Relaxed crystal structures

Ta5Be2As (I4/mcm), relaxed in r2SCAN:
{"group": "I4/mcm", "cell": {"a": 6.389, "c": 11.737}, "sites": [["Ta", "4c", 0, 0, 0], ["Ta", "16l", 0.1673, 0.6673, 0.1423], ["Be", "8h", 0.3774, 0.8774, 0], ["As", "4a", 0, 0, 0.25]]}

Ta5Ge2As (I4/mcm), relaxed in r2SCAN:
{"group": "I4/mcm", "cell": {"a": 6.609, "c": 12.053}, "sites": [["Ta", "4c", 0, 0, 0], ["Ta", "16l", 0.1604, 0.6604, 0.154], ["Ge", "8h", 0.3636, 0.8636, 0], ["As", "4a", 0, 0, 0.25]]}
